Relaxed surfaces of LaRbCO4 (P-6m2)

Miller indices refer to the conventional cell with roughly a = 5.3 Å, c = 4.5 Å. A slab's termination, or an adsorbate's site, needn't be the most stable one. Unless it was free, the lattice is the bulk crystal's, which may come from another functional.

A (10-10) slab (3 C, 3 La, 12 O and 3 Rb atoms), relaxed in PBEsol with the first 7 atoms held:
21
Lattice="4.5276 0 0 0 5.3403 0 0 0 28.2328" pbc="T T F"
La 0 2.67 12.575
O 2.264 2.67 12.575
O 0 0 12.826
C 0 0 14.116
O 0 1.118 14.762
O 0 4.223 14.762
Rb 2.264 2.67 15.658
O 2.264 0 8
La 0 0 8.079
O 0 2.67 8.194
C 0 2.67 9.469
O 0 1.554 10.136
O 0 3.787 10.136
Rb 2.264 0 11.06
La 0 0 17.2
O 2.264 0 17.324
O 0 2.67 17.444
C 0 2.67 18.751
O 0 1.54 19.368
O 0 3.801 19.368
Rb 2.264 0 20.106

A (11-20) slab (4 C, 4 La, 16 O and 4 Rb atoms), relaxed in PBEsol:
28
Lattice="4.5276 0 0 0 9.2496 0 0 0 26.1458" pbc="T T F"
O 0 2.207 8.059
O 2.264 4.897 8.965
Rb 2.264 7.818 9.037
C 0 1.533 9.13
La 0 4.438 9.124
O 0 0.25 9.193
O 0 2.197 10.287
O 0 6.799 10.542
O 0 4.851 11.649
La 0 0.008 11.744
C 0 6.148 11.652
Rb 2.264 3.039 11.843
O 2.264 9.163 11.79
O 0 6.775 12.78
O 0 2.151 13.366
Rb 2.264 7.664 14.303
O 2.264 4.538 14.356
La 0 4.633 14.402
O 0 0.226 14.497
C 0 1.523 14.494
O 0 2.174 15.604
O 0 6.821 15.859
O 0 4.875 16.952
C 0 6.157 17.016
La 0 9.063 17.022
Rb 2.264 3.193 17.109
O 2.264 0.272 17.181
O 0 6.831 18.087

A (21-30) slab (6 C, 6 La, 24 O and 6 Rb atoms), relaxed in PBEsol with the first 17 atoms held:
42
Lattice="4.5276 0 0 0 14.129 0 0 0 26.8352" pbc="T T F"
O 0 11.524 11.446
Rb 2.264 3.028 11.5
O 0 6.9 11.893
La 0 0 12.083
O 2.264 0 12.083
C 0 11.101 12.666
O 0 9.834 12.909
O 0 2.441 13.194
Rb 2.264 8.074 13.248
O 0 11.946 13.641
La 0 5.046 13.831
O 2.264 5.046 13.831
C 0 2.018 14.414
O 0 0.751 14.657
O 0 7.487 14.942
Rb 2.264 13.12 14.996
O 0 2.863 15.389
O 0 1.462 8.047
La 0 3.884 8.683
O 2.264 4.047 8.714
C 0 1.007 9.224
O 0 13.878 9.524
O 0 6.533 9.69
Rb 2.264 12.318 9.689
O 0 1.861 10.241
O 2.264 9.349 10.233
La 0 8.983 10.458
C 0 6.067 10.878
O 0 4.806 11.129
La 0 10.068 15.582
O 2.264 10.063 15.645
C 0 7.056 16.18
O 0 5.785 16.38
O 0 12.534 16.603
Rb 2.264 4.12 16.666
O 0 7.92 17.132
La 0 0.825 17.252
O 2.264 1.302 17.324
C 0 12.12 17.87
O 0 10.853 18.075
Rb 2.264 9.212 18.395
O 0 13.006 18.778

A (0001) slab (6 C, 6 La, 24 O and 6 Rb atoms), relaxed in PBEsol:
42
Lattice="5.3403 0 0 0 9.2496 0 0 0 29.4828" pbc="T T F"
Rb 2.67 0.917 7.466
O 0 0.351 8.009
La 0 9.206 9.997
O 1.556 6.99 10.147
O 3.784 6.99 10.147
C 2.67 7.642 10.121
O 2.67 8.932 10.061
O 1.126 2.511 10.161
O 4.214 2.511 10.161
C 0 3.14 10.16
O 0 4.439 10.16
La 2.67 4.647 10.35
Rb 2.67 1.467 12.38
O 2.67 4.685 12.393
Rb 0 6.262 12.448
O 0 0.037 12.527
La 0 0.03 14.646
O 1.119 2.467 14.714
O 4.222 2.467 14.714
C 0 3.112 14.712
O 0 4.404 14.717
La 2.67 4.655 14.837
O 1.551 7.092 14.769
O 3.789 7.092 14.769
C 2.67 7.737 14.771
O 2.67 9.029 14.766
Rb 2.67 1.637 17.035
O 2.67 4.662 16.956
O 0 0.06 17.09
Rb 0 6.092 17.102
La 0 0.022 19.133
O 1.114 2.365 19.336
O 4.226 2.365 19.336
O 1.544 7.136 19.322
O 3.797 7.136 19.322
C 2.67 7.765 19.323
O 2.67 9.063 19.323
C 0 3.017 19.361
O 0 4.307 19.422
La 2.67 4.582 19.486
O 2.67 4.976 21.474
Rb 0 5.542 22.017
